Relaxed structures from a DFT study of interstitial O in a stack of amorphous HfO2 between Ru(0001) electrodes

They can include metastable forms and reference structures, such as a clean host or a free molecule. Learned potentials proposed many of the starting structures, and made any amorphous part.

A periodic cell (Hf43O87Ru75), relaxed in r2SCAN:
205
Lattice="9.7515 0 0 0.3751 9.7442 0 0.8912 0.2495 27.3937" pbc="T T T"
Ru 9.473 0.347 0.009
Ru 2.303 0.977 0.008
Ru 7.583 2.295 0.012
Ru 8.321 4.809 0.031
Ru 0.415 2.842 0.101
Ru 3.452 7.638 1.949
Ru 6.093 8.308 1.937
Ru 3.835 0.532 1.988
Ru 6.445 1.188 1.988
Ru 4.582 3.104 1.99
Ru 2.711 5.088 1.957
Ru 5.304 5.717 1.953
Ru 7.978 6.352 1.995
Ru 0.825 6.999 1.995
Ru 8.728 8.944 2.014
Ru 1.597 9.611 2.028
Ru 9.086 1.801 2.1
Ru 1.95 2.457 2.124
Ru 7.223 3.747 2.104
Ru 9.848 4.417 2.097
Ru 6.499 6.621 4.048
Ru 4.41 8.785 4.041
Ru 5.672 4.215 4.147
Ru 7.332 9.503 4.059
Ru 9.461 0.266 4.218
Ru 2.361 0.956 4.204
Ru 4.968 1.574 4.168
Ru 7.577 2.227 4.203
Ru 0.454 2.892 4.211
Ru 3.083 3.58 4.167
Ru 8.373 4.872 4.196
Ru 1.231 5.508 4.192
Ru 3.835 6.15 4.158
Ru 9.082 7.452 4.195
Ru 1.96 8.075 4.197
O 6.073 8.3 4.877
Ru 1.974 2.466 6.303
Ru 4.595 3.116 6.272
Ru 7.188 3.754 6.293
Ru 9.842 4.419 6.326
Ru 2.722 5.082 6.336
Ru 3.828 0.476 6.383
Ru 6.473 1.144 6.403
Ru 9.082 1.794 6.36
Ru 5.351 5.708 6.38
Ru 7.953 6.333 6.363
Ru 0.829 7.018 6.366
Ru 3.466 7.672 6.355
Ru 8.68 8.978 6.431
Ru 1.575 9.61 6.364
Ru 6.065 8.316 6.778
Ru 3.151 3.558 8.297
Ru 2.329 0.98 8.449
Ru 4.955 1.683 8.387
Ru 7.54 2.288 8.391
Ru 0.546 2.878 8.363
Ru 5.695 4.183 8.374
Ru 8.35 4.753 8.367
Ru 9.099 7.398 8.418
Ru 1.957 8.124 8.393
Ru 9.443 0.224 8.517
Ru 1.221 5.489 8.452
Ru 3.834 6.114 8.514
Ru 6.559 6.718 8.559
Ru 4.459 8.786 8.588
Ru 7.163 9.527 8.602
O 1.602 2.097 10.149
O 8.737 3.494 10.245
O 7.636 7.059 10.395
O 6.513 0.29 10.648
O 1.247 5.275 10.611
O 3.7 5.884 10.791
O 9.243 0.156 10.854
Hf 8.895 5.478 11.006
Hf 2.129 7.273 10.955
Hf 2.754 3.752 11.134
Hf 4.524 0.208 11.249
Hf 5.661 6.264 11.162
Hf 9.654 2.051 11.291
O 4.082 2.158 11.594
Hf 8.146 8.709 11.601
O 6.989 4.873 11.664
O 9.917 7.33 11.68
O 3.02 9.004 11.715
O 5.833 8.136 11.91
O 1.21 3.208 12.307
O 3.5 4.234 12.935
O 9.193 4.897 12.978
O 2.252 6.981 13.146
O 5.351 6.03 13.23
O 7.985 7.071 13.182
O 9.143 1.782 13.341
O 4.475 0.315 13.373
O 7.614 9.491 13.438
O 6.23 3.074 13.74
Hf 4.359 2.464 13.755
Hf 7.22 4.765 13.756
Hf 10.032 6.647 13.779
Hf 2.831 9.282 13.793
O 2.239 1.553 13.914
Hf 6.207 7.924 13.979
Hf 3.567 5.843 14.331
Hf 0.82 2.952 14.355
O 10.443 8.756 14.391
O 1.476 4.999 14.603
O 4.248 7.925 14.635
Hf 8.398 0.605 14.847
O 6.76 6.162 15.218
O 8.618 3.902 15.273
O 4.221 4.207 15.305
O 4.359 1.607 15.71
O 9.554 6.612 15.816
O 6.437 8.665 15.912
O 2.672 9.463 15.887
O 9.871 1.566 15.988
O 7.283 1.544 16.221
O 2.582 6.753 16.18
O 1.919 3.126 16.28
Hf 1.12 8.336 16.547
O 8.855 8.935 16.494
Hf 4.647 9.466 16.483
Hf 1.322 5.114 16.688
Hf 7.616 7.073 16.772
Hf 4.016 3.158 16.983
Hf 7.948 3.368 17.067
O 5.931 3.573 17.702
O 5.316 6.512 17.674
Hf 0.987 1.93 17.848
O 3.068 4.785 17.854
O 7.85 5.359 17.865
Hf 7.443 0.279 17.958
O 5.482 0.67 17.989
O 9.916 3.933 17.956
O 0.998 6.674 18.09
O 3.867 8.775 18.165
O 1.065 9.616 18.183
O 3.005 1.801 18.275
Hf 3.341 6.808 18.372
O 8.498 1.956 18.492
O 7.476 8.106 18.526
Hf 6.009 5.201 18.984
Hf 4.321 0.774 19.659
Hf 9.593 5.498 19.727
O 4.303 6.041 20.044
O 2.428 7.56 20.048
O 8.623 9.745 20.07
O 7.339 6.135 20.228
Hf 1.02 8.998 20.211
O 1.551 4.81 20.311
O 10.405 1.577 20.396
O 8.45 3.932 20.372
O 5.536 8.75 20.411
O 9.508 7.424 20.462
O 6.149 1.441 20.626
O 5.617 4.061 20.649
Hf 7.458 8.1 20.698
Hf 8.332 1.985 20.813
O 3.193 9.722 20.788
O 3.604 2.458 20.875
Hf 3.235 4.546 21.287
Hf 4.015 7.768 21.379
Hf 7.023 5.014 21.971
Hf 2.002 1.438 22.057
Hf 5.324 2.412 22.222
O 5.897 6.844 22.172
O 1.226 9.283 22.215
O 2.959 6.222 22.418
O 7.306 3.017 22.462
O 8.889 5.645 22.454
O 8.875 1.273 22.746
O 2.022 3.438 22.694
O 7.7 8.59 22.733
O 4.774 4.237 22.921
O 3.971 1.148 22.987
O 4.063 8.333 23.355
Hf 9.426 9.093 23.569
O 10.381 7.382 24.039
O 1.711 1.274 24.144
O 6.96 5.331 24.084
Hf 6.191 7.465 24.112
Hf 2.647 6.89 24.288
Hf 7.991 2.214 24.369
O 5.986 2.348 24.446
Hf 9.134 5.776 24.399
O 9.363 3.666 24.463
Hf 3.533 0.228 24.73
Hf 1.646 3.244 24.699
Hf 5.337 4.29 24.935
O 4.601 6.298 25.017
O 1.595 5.324 25.054
O 7.961 7.377 25.14
O 8.461 0.405 25.178
O 5.689 9.102 25.212
O 3.558 3.479 25.294
O 2.592 8.589 25.37
Ru 4.713 6.362 27.233
Ru 7.438 7.031 27.244
Ru 5.878 1.889 27.284
Ru 2.016 5.682 27.298
Ru 5.508 9.024 27.289
Ru 8.167 9.709 27.29
Ru 3.889 3.747 27.364
Ru 6.667 4.425 27.373
Ru 9.979 7.656 27.362
Ru 2.823 8.386 27.368

A periodic cell (Hf43O87Ru75), relaxed in r2SCAN:
205
Lattice="9.7515 0 0 0.3751 9.7442 0 0.8912 0.2495 27.3937" pbc="T T T"
Ru 9.487 0.307 0.019
Ru 2.332 0.944 0.026
Ru 7.592 2.257 0.006
Ru 8.332 4.775 0
Ru 0.421 2.809 0.101
Ru 2.699 5.038 1.942
Ru 6.111 8.306 1.946
Ru 3.853 0.462 2.017
Ru 6.465 1.126 2
Ru 4.572 3.058 1.987
Ru 5.329 5.707 1.957
Ru 7.987 6.321 1.994
Ru 0.845 6.972 2.002
Ru 3.474 7.646 1.951
Ru 8.715 8.925 2.03
Ru 1.596 9.576 2.043
Ru 9.098 1.756 2.113
Ru 1.972 2.425 2.122
Ru 7.257 3.705 2.064
Ru 9.843 4.391 2.092
Ru 3.655 6.176 4.045
Ru 5.757 4.007 4.053
Ru 6.608 6.905 4.051
Ru 9.461 0.246 4.222
Ru 2.352 0.897 4.201
Ru 4.968 1.555 4.171
Ru 7.61 2.209 4.202
Ru 0.469 2.859 4.205
Ru 3.099 3.553 4.17
Ru 8.338 4.83 4.199
Ru 1.232 5.455 4.194
Ru 9.109 7.419 4.202
Ru 1.993 8.085 4.2
Ru 4.61 8.692 4.181
Ru 7.211 9.364 4.193
O 5.334 5.708 4.853
Ru 3.841 0.451 6.344
Ru 1.983 2.426 6.304
Ru 4.608 3.083 6.325
Ru 7.192 3.707 6.335
Ru 9.839 4.382 6.339
Ru 6.477 1.13 6.36
Ru 9.1 1.768 6.354
Ru 2.73 5.054 6.381
Ru 7.972 6.316 6.38
Ru 0.85 6.985 6.37
Ru 3.476 7.607 6.364
Ru 6.087 8.271 6.408
Ru 8.699 8.921 6.395
Ru 1.589 9.579 6.354
Ru 5.354 5.69 6.752
Ru 3.137 3.497 8.333
Ru 2.349 0.934 8.444
Ru 4.97 1.608 8.371
Ru 7.559 2.228 8.389
Ru 0.548 2.846 8.356
Ru 8.36 4.732 8.386
Ru 9.128 7.364 8.41
Ru 1.972 8.098 8.394
Ru 9.454 0.198 8.499
Ru 5.717 4.043 8.504
Ru 1.221 5.457 8.475
Ru 6.584 6.867 8.54
Ru 4.551 8.722 8.461
Ru 7.126 9.438 8.456
Ru 3.793 6.112 8.634
O 1.631 2.127 10.14
O 8.742 3.497 10.297
O 7.61 7.067 10.41
O 6.463 0.267 10.552
O 1.235 5.291 10.639
O 9.205 0.178 10.809
O 3.678 5.91 10.829
Hf 8.884 5.487 11.015
Hf 2.094 7.3 10.971
Hf 4.49 0.222 11.233
Hf 2.753 3.789 11.154
Hf 5.659 6.278 11.162
Hf 9.684 2.057 11.291
O 4.076 2.173 11.605
Hf 8.109 8.743 11.567
O 6.972 4.88 11.665
O 9.893 7.359 11.683
O 2.994 9.037 11.704
O 5.806 8.161 11.899
O 1.214 3.231 12.319
O 3.502 4.251 12.951
O 9.181 4.923 12.988
O 5.338 6.058 13.225
O 2.238 7.012 13.158
O 7.963 7.096 13.183
O 9.15 1.789 13.336
O 4.466 0.325 13.359
O 7.602 9.525 13.409
O 6.224 3.091 13.746
Hf 4.355 2.474 13.757
Hf 7.208 4.786 13.761
Hf 10.014 6.674 13.784
Hf 2.82 9.298 13.8
O 2.233 1.567 13.917
Hf 6.195 7.954 13.968
Hf 3.56 5.864 14.341
Hf 0.813 2.969 14.362
O 10.429 8.779 14.396
O 1.469 5.021 14.607
O 4.24 7.947 14.643
Hf 8.389 0.619 14.84
O 6.743 6.182 15.217
O 8.608 3.919 15.271
O 4.217 4.23 15.314
O 4.35 1.619 15.709
O 9.544 6.632 15.82
O 6.434 8.693 15.9
O 2.661 9.481 15.89
O 9.861 1.585 15.985
O 7.277 1.561 16.218
O 2.575 6.772 16.184
O 1.913 3.143 16.281
O 8.847 8.954 16.494
Hf 4.638 9.478 16.486
Hf 1.11 8.354 16.553
Hf 1.316 5.133 16.693
Hf 7.602 7.093 16.77
Hf 4.011 3.173 16.985
Hf 7.942 3.385 17.068
O 5.925 3.588 17.7
O 5.307 6.536 17.67
Hf 0.979 1.948 17.847
O 3.064 4.802 17.858
O 7.839 5.378 17.856
Hf 7.436 0.297 17.956
O 5.474 0.687 17.987
O 9.91 3.951 17.956
O 0.995 6.692 18.095
O 3.857 8.793 18.17
O 1.059 9.634 18.187
O 2.996 1.819 18.277
Hf 3.331 6.826 18.378
O 8.497 1.97 18.488
O 7.467 8.126 18.524
Hf 6.002 5.221 18.976
Hf 4.315 0.791 19.66
Hf 9.59 5.515 19.745
O 4.301 6.063 20.045
O 2.42 7.577 20.056
O 8.618 9.763 20.068
O 7.329 6.156 20.222
Hf 1.015 9.02 20.216
O 1.551 4.825 20.318
O 10.401 1.598 20.401
O 8.433 3.948 20.351
O 5.532 8.769 20.414
O 9.501 7.446 20.462
O 6.146 1.456 20.624
O 5.606 4.078 20.637
Hf 7.454 8.119 20.7
Hf 8.329 2.002 20.807
O 3.188 9.739 20.79
O 3.602 2.472 20.879
Hf 3.238 4.56 21.289
Hf 4.012 7.786 21.383
Hf 7.007 5.03 21.959
Hf 2.004 1.458 22.063
Hf 5.325 2.425 22.223
O 5.899 6.869 22.174
O 1.223 9.308 22.219
O 7.311 3.036 22.448
O 8.891 5.648 22.421
O 2.969 6.233 22.423
O 8.862 1.279 22.746
O 2.031 3.455 22.702
O 7.71 8.601 22.739
O 4.799 4.262 22.911
O 3.972 1.161 22.991
O 4.06 8.348 23.359
Hf 9.433 9.108 23.582
O 10.397 7.388 24.004
O 1.713 1.288 24.15
O 6.975 5.35 24.074
Hf 6.208 7.481 24.114
Hf 2.66 6.898 24.295
Hf 7.994 2.234 24.356
O 5.991 2.363 24.423
Hf 9.145 5.79 24.364
O 9.367 3.684 24.451
Hf 3.533 0.238 24.734
Hf 1.651 3.256 24.717
Hf 5.354 4.306 24.93
O 4.617 6.309 25.02
O 1.59 5.339 25.057
O 7.986 7.389 25.135
O 8.473 0.435 25.192
O 5.698 9.115 25.209
O 3.569 3.509 25.264
O 2.589 8.599 25.375
Ru 4.725 6.344 27.249
Ru 5.88 1.849 27.318
Ru 3.89 3.71 27.336
Ru 2.023 5.662 27.296
Ru 7.444 7.008 27.253
Ru 5.526 9.002 27.283
Ru 8.179 9.671 27.297
Ru 6.669 4.4 27.378
Ru 9.987 7.635 27.39
Ru 2.832 8.358 27.372

A periodic cell (Hf43O87Ru75), relaxed in r2SCAN:
205
Lattice="9.7515 0 0 0.3751 9.7442 0 0.8912 0.2495 27.3937" pbc="T T T"
Ru 9.489 0.309 0.009
Ru 2.326 0.945 0.029
Ru 7.588 2.25 0.006
Ru 8.322 4.781 0.028
Ru 0.425 2.802 0.088
Ru 5.309 5.687 1.946
Ru 6.089 8.298 1.94
Ru 3.842 0.473 2.027
Ru 6.459 1.115 1.998
Ru 4.59 3.083 1.998
Ru 2.705 5.056 1.955
Ru 7.947 6.329 1.993
Ru 0.869 6.959 1.982
Ru 3.476 7.63 1.975
Ru 8.702 8.945 2.006
Ru 1.603 9.58 2.038
Ru 9.095 1.769 2.101
Ru 1.969 2.415 2.129
Ru 7.19 3.685 2.065
Ru 9.886 4.375 2.059
Ru 6.261 6.827 4.045
Ru 5.715 4.199 4.147
Ru 8.39 4.631 4.072
Ru 9.233 7.541 4.068
Ru 9.448 0.257 4.218
Ru 2.353 0.901 4.206
Ru 4.974 1.555 4.174
Ru 7.57 2.187 4.201
Ru 0.491 2.877 4.213
Ru 3.09 3.551 4.172
Ru 1.219 5.479 4.19
Ru 3.829 6.093 4.168
Ru 1.976 8.055 4.204
Ru 4.612 8.745 4.18
Ru 7.214 9.335 4.182
O 7.946 6.333 4.826
Ru 3.836 0.459 6.34
Ru 6.469 1.108 6.348
Ru 1.982 2.421 6.3
Ru 4.604 3.093 6.279
Ru 7.203 3.714 6.346
Ru 2.711 5.046 6.341
Ru 3.474 7.626 6.332
Ru 9.092 1.774 6.36
Ru 9.844 4.379 6.378
Ru 5.349 5.701 6.392
Ru 0.819 6.991 6.408
Ru 6.065 8.261 6.38
Ru 8.713 8.913 6.427
Ru 1.577 9.57 6.353
Ru 7.984 6.279 6.719
Ru 3.15 3.523 8.301
Ru 4.968 1.625 8.35
Ru 7.494 2.206 8.376
Ru 0.584 2.84 8.356
Ru 5.682 4.127 8.386
Ru 1.979 8.103 8.395
Ru 4.531 8.713 8.442
Ru 9.452 0.212 8.508
Ru 2.343 0.927 8.453
Ru 8.385 4.585 8.484
Ru 1.23 5.445 8.487
Ru 3.844 6.088 8.514
Ru 6.446 6.811 8.546
Ru 7.116 9.419 8.457
Ru 9.116 7.415 8.557
O 1.613 2.116 10.154
O 8.728 3.526 10.371
O 7.629 7.094 10.379
O 6.454 0.268 10.538
O 1.239 5.294 10.642
O 9.196 0.193 10.816
O 3.69 5.894 10.795
Hf 8.88 5.516 11.046
Hf 2.11 7.286 10.95
Hf 2.751 3.781 11.143
Hf 4.48 0.224 11.217
Hf 5.644 6.289 11.161
Hf 9.677 2.067 11.31
O 4.077 2.176 11.593
Hf 8.107 8.756 11.569
O 6.968 4.913 11.68
O 9.908 7.376 11.688
O 2.998 9.031 11.701
O 5.812 8.168 11.893
O 1.218 3.239 12.327
O 3.507 4.256 12.94
O 9.185 4.934 13.008
O 5.334 6.072 13.231
O 2.248 7.017 13.155
O 7.968 7.105 13.167
O 4.465 0.331 13.346
O 9.151 1.796 13.35
O 7.601 9.535 13.413
Hf 4.358 2.479 13.747
O 6.227 3.096 13.742
Hf 7.208 4.793 13.766
Hf 10.025 6.688 13.785
Hf 2.825 9.302 13.793
O 2.235 1.57 13.915
Hf 6.198 7.961 13.966
Hf 3.562 5.868 14.337
Hf 0.818 2.975 14.365
O 10.43 8.785 14.398
O 1.476 5.027 14.607
O 4.245 7.96 14.647
Hf 8.388 0.623 14.847
O 6.751 6.193 15.215
O 8.61 3.924 15.277
O 4.221 4.233 15.308
O 4.355 1.623 15.701
O 9.546 6.639 15.818
O 6.439 8.699 15.899
O 2.662 9.488 15.887
O 9.861 1.589 15.993
O 7.278 1.567 16.223
O 2.579 6.779 16.184
O 1.916 3.147 16.28
O 8.849 8.96 16.5
Hf 4.639 9.483 16.479
Hf 1.114 8.361 16.551
Hf 1.32 5.137 16.689
Hf 7.606 7.099 16.772
Hf 4.015 3.176 16.979
Hf 7.945 3.389 17.069
O 5.927 3.596 17.702
O 5.316 6.538 17.672
Hf 0.982 1.951 17.849
O 3.067 4.805 17.851
O 7.845 5.383 17.862
Hf 7.435 0.304 17.961
O 5.474 0.692 17.984
O 9.912 3.955 17.955
O 0.993 6.696 18.09
O 3.861 8.796 18.164
O 1.062 9.637 18.186
O 3 1.82 18.271
Hf 3.339 6.828 18.371
O 8.494 1.978 18.496
O 7.467 8.131 18.525
Hf 6.005 5.223 18.983
Hf 4.314 0.791 19.655
Hf 9.59 5.521 19.718
O 4.299 6.057 20.043
O 2.425 7.578 20.045
O 8.622 9.764 20.07
O 7.34 6.156 20.223
Hf 1.018 9.017 20.211
O 1.545 4.831 20.308
O 10.403 1.593 20.396
O 8.454 3.955 20.375
O 5.532 8.767 20.41
O 9.504 7.444 20.46
O 6.147 1.457 20.616
O 5.622 4.081 20.648
Hf 7.454 8.121 20.698
Hf 8.333 2.005 20.811
O 3.187 9.737 20.785
O 3.599 2.476 20.868
Hf 3.224 4.562 21.288
Hf 4.013 7.784 21.378
Hf 7.03 5.032 21.965
Hf 2 1.452 22.058
Hf 5.322 2.429 22.213
O 5.893 6.855 22.168
O 1.224 9.293 22.217
O 2.95 6.245 22.415
O 7.306 3.035 22.451
O 8.888 5.675 22.462
O 8.877 1.292 22.745
O 2.009 3.45 22.689
O 7.694 8.606 22.732
O 4.749 4.247 22.915
O 3.969 1.158 22.975
O 4.073 8.348 23.357
Hf 9.42 9.11 23.565
O 1.713 1.283 24.144
O 6.948 5.333 24.078
O 10.374 7.405 24.068
Hf 6.175 7.468 24.111
Hf 2.642 6.914 24.286
Hf 7.981 2.233 24.362
O 5.975 2.353 24.412
Hf 9.123 5.793 24.407
O 9.353 3.686 24.461
Hf 3.544 0.253 24.732
Hf 1.635 3.256 24.699
Hf 5.317 4.292 24.922
O 1.612 5.331 25.043
O 4.591 6.299 25.019
O 7.939 7.378 25.143
O 8.448 0.422 25.172
O 5.688 9.105 25.225
O 3.555 3.446 25.289
O 2.612 8.607 25.376
Ru 4.715 6.348 27.247
Ru 7.437 7.002 27.249
Ru 5.876 1.855 27.326
Ru 6.656 4.388 27.35
Ru 2.021 5.65 27.271
Ru 5.505 8.998 27.297
Ru 8.175 9.67 27.275
Ru 3.902 3.714 27.361
Ru 9.983 7.624 27.385
Ru 2.837 8.365 27.373
